Orthorhombic Sc2PBr2Cl from first principles

This crystal was built from Sc2PBr3 (P4/mmm; itself a randomly generated crystal) by replacing 33.3% of the Br by Cl in an ordered pattern.

GPAW relaxed the cell in PBE, with GPAW's PBE PAW data sets, plane waves to 450 eV, Gaussian smearing of 0.1 eV. That geometry also served for r2SCAN (VASP). A copy was also relaxed with the machine-learned potential PET-MAD-S 1.6.

Computing times, on virtual CPUs of a shared server
Method | k-points | One run
PBE (GPAW) | 7×7×7 | 6.5 min on 2 CPUs
r2SCAN (VASP) | 7×7×7 | not given
PET-MAD-S 1.6 | n/a | under 1 s on 1 CPU
One run is the wall time to compute the 6-atom cell from scratch, at fixed geometry with those k-points, plus any analysis of its bands, orbitals and charges, which differs between methods.

The density of states is a broadened average over interpolated bands, and can be 20% or more from the value at the Fermi level itself. The formation energy's elemental references include the Br2 molecule and orthorhombic P.

The crystal is orthorhombic (Pmmm). Its primitive cell in extended XYZ format, in Å:
6
Lattice="5.3569 0 0 0 5.3685 0 0 0 5.1721" pbc="T T T"
P 2.678 2.684 0
Sc 2.678 0 0
Sc 0 2.684 0
Cl 2.678 0 2.586
Br 0 0 0
Br 0 2.684 2.586

Property | PBE | PET-MAD-S 1.6 | r2SCAN
Formation energy (eV/atom) | −1.420 | −1.680 | n/a
Volume per atom (Å³) | 24.79 | 24.80 | n/a
Bulk modulus (GPa) | 57 | 63 | n/a
Density of states within 0.4 eV of E_F (states/eV per atom) | 0.33 | n/a | 0.28
Shear modulus (GPa) | 33 | 39 | n/a

It has no band gap in PBE, and the states at the Fermi level are mainly Sc d and P p. Local-orbital LDA in the program CP2K disagrees on the volume per atom, giving 22.91 Å³.

At 0 K, PET-MAD-S 1.6 finds a vibration that is very soft or unstable. Its PBE energy of mixing from Sc2PBr3 and Sc2PCl3 in the P4/mmm structure is +20 meV/atom.